Relaxed structures: P4/mmm CoPt(001) on Pnna GeAsSe(001)

8 cells of CoPt(001) on 1 of GeAsSe(001), with [100] along [100]; the film is strained by −4.7% and −4.7% in the plane and +5.2% along its normal. The learned potential PET-MAD placed the film on the substrate, for up to three pairs of terminations. DFT then relaxed up to 6 Å on each side of the interface, with the rest of the substrate held and the rest of the film rigid, and the same atoms of each slab alone.

The strained slab of P4/mmm CoPt(001) alone (32 Co and 32 Pt atoms), relaxed in r2SCAN+rVV10:
64
Lattice="5.0911 0 0 0 10.1889 0 0 0 26.88" pbc="T T F"
Co 2.428 1.15 6.637
Co 4.973 1.15 6.637
Co 2.428 3.697 6.637
Co 4.973 3.697 6.637
Co 2.428 6.245 6.637
Co 4.973 6.245 6.637
Co 2.428 8.792 6.637
Co 4.973 8.792 6.637
Pt 1.155 2.424 8.559
Pt 3.7 2.424 8.559
Pt 1.155 4.971 8.559
Pt 3.7 4.971 8.559
Pt 1.155 7.519 8.559
Pt 3.7 7.519 8.559
Pt 1.155 10.066 8.559
Pt 3.7 10.066 8.559
Co 2.428 1.151 10.511
Co 4.973 1.151 10.511
Co 2.428 3.698 10.511
Co 4.973 3.698 10.511
Co 2.428 6.245 10.511
Co 4.973 6.245 10.511
Co 2.428 8.792 10.511
Co 4.973 8.792 10.511
Pt 1.155 2.424 12.464
Pt 3.7 2.424 12.464
Pt 1.155 4.971 12.464
Pt 3.7 4.971 12.464
Pt 1.155 7.518 12.464
Pt 3.7 7.518 12.464
Pt 1.155 10.066 12.464
Pt 3.7 10.066 12.464
Co 2.428 1.15 14.416
Co 4.973 1.15 14.416
Co 2.428 3.698 14.416
Co 4.973 3.698 14.416
Co 2.428 6.245 14.416
Co 4.973 6.245 14.416
Co 2.428 8.792 14.416
Co 4.973 8.792 14.416
Pt 1.155 2.424 16.367
Pt 3.7 2.424 16.367
Pt 1.155 4.971 16.367
Pt 3.7 4.971 16.367
Pt 1.155 7.518 16.367
Pt 3.7 7.518 16.367
Pt 1.155 10.066 16.367
Pt 3.7 10.066 16.367
Co 2.428 1.15 18.319
Co 4.973 1.15 18.319
Co 2.428 3.698 18.319
Co 4.973 3.698 18.319
Co 2.428 6.245 18.319
Co 4.973 6.245 18.319
Co 2.428 8.792 18.319
Co 4.973 8.792 18.319
Pt 1.155 2.424 20.27
Pt 3.7 2.424 20.27
Pt 1.155 4.971 20.27
Pt 3.7 4.971 20.27
Pt 1.155 7.518 20.27
Pt 3.7 7.518 20.27
Pt 1.155 10.066 20.27
Pt 3.7 10.066 20.27
